Relaxed structures: P63/mmc V2GaC(0001) on Pnma Ni2Ge(001)

8 cells of V2GaC(0001) on 3 of Ni2Ge(001), with [1-100] along [100]; the film is strained by +0.2% and −2.5% in the plane and +0.9% along its normal. The learned potential PET-MAD placed the film on the substrate, for up to three pairs of terminations. DFT then relaxed up to 6 Å on each side of the interface, with the rest of the substrate held and the rest of the film rigid, and the same atoms of each slab alone.

The interface (16 C, 16 Ga, 24 Ge, 48 Ni and 32 V atoms), relaxed in r2SCAN+rVV10:
136
Lattice="0 5.0554 0 -11.3602 0 0 0 0 40.32" pbc="T T F"
Ge -8.521 0.935 7.273
Ge -4.734 0.935 7.273
Ge -0.948 0.935 7.273
Ni -8.522 3.397 7.72
Ni -4.735 3.397 7.72
Ni -0.948 3.397 7.72
Ni -10.414 1.75 8.456
Ni -6.628 1.75 8.456
Ni -2.841 1.75 8.456
Ge -10.414 4.139 8.777
Ge -6.628 4.139 8.777
Ge -2.841 4.139 8.777
Ni -8.52 0.259 9.629
Ni -4.733 0.259 9.629
Ni -0.946 0.259 9.629
Ni -8.52 2.771 10.146
Ni -4.733 2.771 10.146
Ni -0.946 2.771 10.146
Ge -10.414 1.485 10.814
Ge -6.627 1.485 10.814
Ge -2.84 1.485 10.814
Ni -10.414 4.196 11.178
Ni -6.628 4.196 11.178
Ni -2.841 4.196 11.178
Ni -8.521 0.862 12.084
Ni -4.734 0.862 12.084
Ni -0.947 0.862 12.084
Ge -8.52 3.592 12.447
Ge -4.733 3.592 12.447
Ge -0.947 3.592 12.447
Ni -10.414 2.302 13.129
Ni -6.627 2.302 13.129
Ni -2.84 2.302 13.129
Ni -10.414 4.83 13.725
Ni -6.627 4.83 13.725
Ni -2.84 4.83 13.725
Ge -8.52 1.064 14.408
Ge -4.733 1.064 14.408
Ge -0.947 1.064 14.408
Ni -8.52 3.397 14.789
Ni -4.733 3.397 14.789
Ni -0.947 3.397 14.789
Ni -10.41 1.643 15.716
Ni -6.655 1.636 15.705
Ni -2.822 1.661 15.656
Ge -10.415 4.046 15.953
Ge -6.631 4.016 16.004
Ge -2.831 4.027 16.001
Ni -4.73 0.266 16.706
Ni -8.494 0.28 16.84
Ni -0.983 0.3 16.857
Ni -4.764 2.699 17.142
Ni -0.957 2.826 17.259
Ni -8.451 2.815 17.354
Ge -2.848 1.54 18.042
Ge -10.291 1.548 18.132
Ge -6.695 1.503 18.179
Ni -10.407 4.221 18.186
Ni -6.369 4.183 18.286
Ni -3.108 4.182 18.278
Ni -4.716 1.298 19.37
Ni -0.897 1.437 19.371
Ge -1.024 4.022 19.474
Ge -8.482 4.062 19.524
Ni -8.586 1.681 19.959
Ge -4.673 4.095 20.155
Ni -2.82 2.675 20.292
Ni -10.586 2.843 20.321
Ni -10.44 0.223 20.386
Ni -6.731 0.251 20.44
Ni -2.679 0.268 20.426
Ni -6.501 2.731 20.353
V -4.572 1.546 22.163
V -8.8 4.079 22.19
V -10.201 1.568 22.322
V -7.378 1.573 22.339
V -1.709 1.583 22.264
V -0.287 4.105 22.259
V -5.969 4.082 22.402
V -3.163 4.071 22.367
C -8.803 0.697 23.395
C -5.959 0.726 23.431
C -3.132 0.735 23.38
C -0.289 0.723 23.379
C -4.555 3.209 23.436
C -1.701 3.249 23.39
C -10.228 3.267 23.381
C -7.408 3.252 23.431
V -8.821 2.409 24.523
V -5.96 2.384 24.544
V -3.126 2.379 24.514
V -0.292 2.401 24.508
V -10.228 4.919 24.497
V -7.407 4.923 24.534
V -4.538 4.947 24.539
V -1.7 4.93 24.508
Ga -10.235 1.54 26.623
Ga -7.396 1.545 26.634
Ga -4.541 1.541 26.639
Ga -1.707 1.539 26.627
Ga -8.818 4.069 26.63
Ga -5.966 4.074 26.632
Ga -3.12 4.067 26.625
Ga -0.287 4.069 26.622
V -8.809 2.402 28.723
V -5.969 2.402 28.723
V -3.129 2.402 28.723
V -0.289 2.402 28.723
V -10.229 4.93 28.723
V -7.389 4.93 28.723
V -4.549 4.93 28.723
V -1.709 4.93 28.723
C -8.809 0.722 29.84
C -5.969 0.722 29.84
C -3.129 0.722 29.84
C -0.289 0.722 29.84
C -10.229 3.249 29.84
C -7.389 3.249 29.84
C -4.549 3.249 29.84
C -1.709 3.249 29.84
V -10.228 1.568 30.953
V -7.388 1.568 30.953
V -4.548 1.568 30.953
V -1.708 1.568 30.953
V -8.808 4.096 30.953
V -5.968 4.096 30.953
V -3.128 4.096 30.953
V -0.288 4.096 30.953
Ga -8.808 2.413 33.053
Ga -5.968 2.413 33.053
Ga -3.128 2.413 33.053
Ga -0.288 2.413 33.053
Ga -10.228 4.94 33.053
Ga -7.388 4.94 33.053
Ga -4.548 4.94 33.053
Ga -1.708 4.94 33.053

The strained slab of P63/mmc V2GaC(0001) alone (16 C, 16 Ga and 32 V atoms), relaxed in r2SCAN+rVV10:
64
Lattice="0 5.0554 0 -11.3602 0 0 0 0 24" pbc="T T F"
V -10.227 1.575 6.65
V -7.387 1.575 6.65
V -4.547 1.575 6.65
V -1.707 1.575 6.65
V -8.807 4.102 6.65
V -5.967 4.103 6.65
V -3.127 4.103 6.65
V -0.287 4.102 6.65
C -8.807 0.722 7.692
C -5.967 0.722 7.692
C -3.127 0.722 7.692
C -0.287 0.722 7.692
C -4.547 3.25 7.692
C -10.227 3.25 7.692
C -7.387 3.25 7.692
C -1.707 3.25 7.692
V -8.807 2.403 8.832
V -5.967 2.403 8.832
V -3.127 2.403 8.832
V -0.287 2.403 8.832
V -10.227 4.93 8.832
V -7.387 4.93 8.832
V -4.547 4.93 8.832
V -1.707 4.93 8.832
Ga -10.227 1.544 10.945
Ga -7.387 1.544 10.946
Ga -4.547 1.544 10.945
Ga -1.707 1.544 10.945
Ga -8.807 4.072 10.946
Ga -5.967 4.072 10.946
Ga -3.127 4.072 10.946
Ga -0.287 4.072 10.946
V -8.806 2.402 13.035
V -5.966 2.402 13.035
V -3.126 2.402 13.035
V -0.286 2.402 13.035
V -10.226 4.93 13.035
V -7.386 4.93 13.035
V -4.546 4.93 13.035
V -1.706 4.93 13.035
C -8.807 0.721 14.152
C -5.967 0.721 14.152
C -3.127 0.721 14.152
C -0.287 0.721 14.152
C -10.227 3.249 14.152
C -7.387 3.249 14.152
C -4.547 3.249 14.152
C -1.707 3.249 14.152
V -10.225 1.568 15.266
V -7.385 1.568 15.266
V -4.545 1.568 15.266
V -1.705 1.568 15.266
V -8.805 4.095 15.266
V -5.965 4.095 15.266
V -3.125 4.095 15.266
V -0.285 4.095 15.266
Ga -8.806 2.412 17.365
Ga -5.966 2.412 17.365
Ga -3.126 2.412 17.365
Ga -0.286 2.412 17.365
Ga -10.226 4.94 17.365
Ga -7.386 4.94 17.365
Ga -4.546 4.94 17.365
Ga -1.706 4.94 17.365

The interface (16 C, 16 Ga, 24 Ge, 48 Ni and 32 V atoms), relaxed in r2SCAN+rVV10:
136
Lattice="0 5.0554 0 -11.3602 0 0 0 0 40.32" pbc="T T F"
Ni -10.41 1.645 7.276
Ni -6.623 1.645 7.276
Ni -2.836 1.645 7.276
Ge -10.412 4.091 7.377
Ge -6.625 4.091 7.377
Ge -2.838 4.091 7.377
Ni -8.519 0.263 8.258
Ni -4.732 0.263 8.258
Ni -0.946 0.263 8.258
Ni -8.519 2.823 8.564
Ni -4.733 2.823 8.564
Ni -0.946 2.823 8.564
Ge -10.413 1.541 9.5
Ge -6.626 1.541 9.5
Ge -2.839 1.541 9.5
Ni -10.413 4.196 9.789
Ni -6.627 4.196 9.789
Ni -2.84 4.196 9.789
Ni -8.518 0.865 10.697
Ni -4.732 0.865 10.697
Ni -0.945 0.865 10.697
Ge -8.519 3.58 11.016
Ge -4.732 3.58 11.016
Ge -0.945 3.58 11.016
Ni -10.412 2.318 11.788
Ni -6.626 2.318 11.788
Ni -2.839 2.318 11.788
Ni -10.414 4.83 12.331
Ni -6.627 4.83 12.331
Ni -2.84 4.83 12.331
Ge -8.52 1.064 13.013
Ge -4.733 1.064 13.013
Ge -0.947 1.064 13.013
Ni -8.52 3.397 13.394
Ni -4.733 3.397 13.394
Ni -0.947 3.397 13.394
Ni -10.414 1.658 14.254
Ni -6.627 1.658 14.254
Ni -2.84 1.658 14.254
Ge -10.414 3.991 14.635
Ge -6.627 3.991 14.635
Ge -2.84 3.991 14.635
Ni -8.507 0.24 15.321
Ni -4.729 0.221 15.309
Ni -0.943 0.245 15.318
Ni -8.508 2.746 15.917
Ni -4.703 2.733 15.885
Ni -0.912 2.762 15.923
Ge -6.609 1.429 16.609
Ge -10.391 1.528 16.62
Ge -2.785 1.469 16.619
Ni -10.376 4.278 16.937
Ni -6.627 4.155 16.962
Ni -2.763 4.198 16.995
Ni -4.663 0.878 17.836
Ni -8.526 0.91 17.901
Ni -0.889 0.902 17.893
Ge -4.669 3.571 18.128
Ge -8.571 3.506 18.199
Ge -0.83 3.54 18.194
Ni -6.555 2.257 18.876
Ni -2.797 2.29 18.977
Ni -6.491 4.835 19.341
Ni -10.342 4.631 19.484
Ni -2.863 4.837 19.556
Ge -4.71 1.087 20.217
Ni -10.252 2.208 20.203
Ge -8.371 0.825 20.281
Ge -0.885 0.908 20.262
Ni -8.064 3.359 20.447
Ni -4.804 3.412 20.42
Ni -1.085 3.373 20.453
V -10.175 4.682 22.102
V -3.059 2.21 22.177
V -5.94 2.228 22.277
V -7.321 4.734 22.315
V -1.662 4.739 22.339
V -4.477 4.764 22.33
V -8.785 2.191 22.374
V -0.216 2.194 22.362
C -10.179 1.309 23.416
C -7.337 1.356 23.424
C -4.491 1.392 23.395
C -1.661 1.367 23.417
C -8.759 3.904 23.393
C -5.903 3.892 23.402
C -3.075 3.873 23.382
C -0.225 3.9 23.392
V -8.767 0.489 24.524
V -5.907 0.522 24.532
V -3.078 0.531 24.528
V -0.223 0.49 24.524
V -7.328 3.042 24.526
V -4.484 3.04 24.498
V -1.667 3.036 24.513
V -10.175 3.054 24.53
Ga -8.75 2.179 26.623
Ga -5.903 2.187 26.626
Ga -3.073 2.187 26.626
Ga -0.231 2.181 26.622
Ga -10.171 4.701 26.634
Ga -7.33 4.71 26.628
Ga -4.489 4.707 26.623
Ga -1.653 4.709 26.623
V -8.751 0.514 28.719
V -5.911 0.514 28.719
V -3.071 0.514 28.719
V -0.231 0.514 28.719
V -10.171 3.042 28.719
V -7.331 3.042 28.719
V -4.491 3.042 28.719
V -1.651 3.042 28.719
C -10.172 1.362 29.837
C -7.332 1.362 29.837
C -4.492 1.362 29.837
C -1.652 1.362 29.837
C -8.752 3.889 29.837
C -5.912 3.889 29.837
C -3.072 3.889 29.837
C -0.232 3.889 29.837
V -8.75 2.208 30.951
V -5.91 2.208 30.951
V -3.07 2.208 30.951
V -0.23 2.208 30.951
V -10.17 4.736 30.951
V -7.33 4.736 30.951
V -4.49 4.736 30.951
V -1.65 4.736 30.951
Ga -8.751 0.525 33.05
Ga -5.911 0.525 33.05
Ga -3.071 0.525 33.05
Ga -0.231 0.525 33.05
Ga -10.171 3.053 33.05
Ga -7.331 3.053 33.05
Ga -4.491 3.053 33.05
Ga -1.651 3.053 33.05

The interface (16 C, 16 Ga, 24 Ge, 48 Ni and 32 V atoms), relaxed in r2SCAN+rVV10:
136
Lattice="0 5.0554 0 -11.3602 0 0 0 0 40.32" pbc="T T F"
Ni -8.522 0.05 7.226
Ni -4.735 0.05 7.226
Ni -0.949 0.05 7.226
Ni -8.522 2.7 7.65
Ni -4.735 2.7 7.65
Ni -0.949 2.7 7.65
Ge -10.415 1.385 7.818
Ge -6.628 1.385 7.818
Ge -2.841 1.385 7.818
Ni -10.415 4.139 8.486
Ni -6.628 4.139 8.486
Ni -2.841 4.139 8.486
Ni -8.515 0.848 9.446
Ni -4.729 0.848 9.446
Ni -0.942 0.848 9.446
Ge -8.52 3.575 9.782
Ge -4.733 3.575 9.782
Ge -0.947 3.575 9.782
Ni -10.411 2.26 10.471
Ni -6.624 2.26 10.471
Ni -2.838 2.26 10.471
Ni -10.413 4.797 11.025
Ni -6.627 4.797 11.025
Ni -2.84 4.797 11.025
Ge -8.52 1.056 11.743
Ge -4.733 1.056 11.743
Ge -0.946 1.056 11.743
Ni -8.52 3.397 12.12
Ni -4.733 3.397 12.12
Ni -0.947 3.397 12.12
Ni -10.414 1.658 12.98
Ni -6.627 1.658 12.98
Ni -2.84 1.658 12.98
Ge -10.414 3.991 13.361
Ge -6.627 3.991 13.361
Ge -2.84 3.991 13.361
Ni -8.52 0.226 14.043
Ni -4.733 0.226 14.043
Ni -0.947 0.226 14.043
Ni -8.52 2.753 14.639
Ni -4.733 2.753 14.639
Ni -0.947 2.753 14.639
Ge -10.412 1.464 15.314
Ge -6.614 1.468 15.339
Ge -2.851 1.468 15.338
Ni -10.412 4.195 15.68
Ni -6.586 4.189 15.71
Ni -2.876 4.188 15.71
Ni -8.521 0.889 16.562
Ni -4.731 0.898 16.628
Ni -0.942 0.888 16.559
Ge -8.509 3.606 16.904
Ge -0.953 3.606 16.906
Ge -4.731 3.601 17.073
Ni -10.411 2.313 17.586
Ni -6.623 2.323 17.653
Ni -2.838 2.323 17.654
Ni -10.409 4.872 18.154
Ni -6.585 4.876 18.175
Ni -2.874 4.875 18.173
Ge -8.518 1.01 18.939
Ge -0.94 1.011 18.932
Ge -4.727 1.202 18.987
Ni -8.559 3.305 19.202
Ni -0.897 3.307 19.208
Ni -10.411 1.625 20.158
Ni -6.678 1.589 20.261
Ni -2.772 1.591 20.26
Ni -4.723 3.157 20.321
Ge -10.404 4.1 20.387
Ge -6.808 4.184 20.39
Ge -2.647 4.196 20.39
V -4.711 0.47 22.218
V -8.939 2.961 22.227
V -0.482 2.962 22.233
V -10.391 0.506 22.395
V -7.544 0.499 22.39
V -1.878 0.499 22.386
V -6.118 2.957 22.407
V -3.306 2.957 22.407
C -10.391 2.194 23.404
C -8.973 4.654 23.403
C -6.128 4.679 23.441
C -3.294 4.679 23.441
C -0.448 4.654 23.403
C -4.711 2.112 23.471
C -7.562 2.161 23.47
C -1.861 2.16 23.468
V -10.39 3.818 24.525
V -8.985 1.312 24.556
V -6.125 1.282 24.564
V -3.297 1.282 24.563
V -0.437 1.311 24.555
V -7.573 3.826 24.558
V -4.711 3.844 24.568
V -1.85 3.826 24.557
Ga -10.391 0.437 26.654
Ga -7.56 0.446 26.661
Ga -4.71 0.442 26.672
Ga -1.861 0.446 26.661
Ga -8.98 2.969 26.661
Ga -6.135 2.971 26.66
Ga -3.286 2.971 26.66
Ga -0.441 2.969 26.66
V -8.97 1.302 28.754
V -6.13 1.302 28.754
V -3.29 1.302 28.754
V -0.45 1.302 28.754
V -10.39 3.83 28.754
V -7.551 3.83 28.754
V -4.71 3.83 28.754
V -1.87 3.83 28.754
C -10.391 2.149 29.871
C -7.551 2.149 29.871
C -4.711 2.149 29.871
C -1.871 2.149 29.871
C -8.971 4.677 29.871
C -6.131 4.677 29.871
C -3.291 4.677 29.871
C -0.451 4.677 29.871
V -10.39 0.468 30.985
V -7.55 0.468 30.985
V -4.71 0.468 30.985
V -1.869 0.468 30.985
V -8.97 2.995 30.985
V -6.13 2.995 30.985
V -3.289 2.995 30.985
V -0.45 2.995 30.985
Ga -8.97 1.312 33.084
Ga -6.13 1.312 33.084
Ga -3.29 1.312 33.084
Ga -0.45 1.312 33.084
Ga -10.39 3.84 33.084
Ga -7.55 3.84 33.084
Ga -4.71 3.84 33.084
Ga -1.87 3.84 33.084
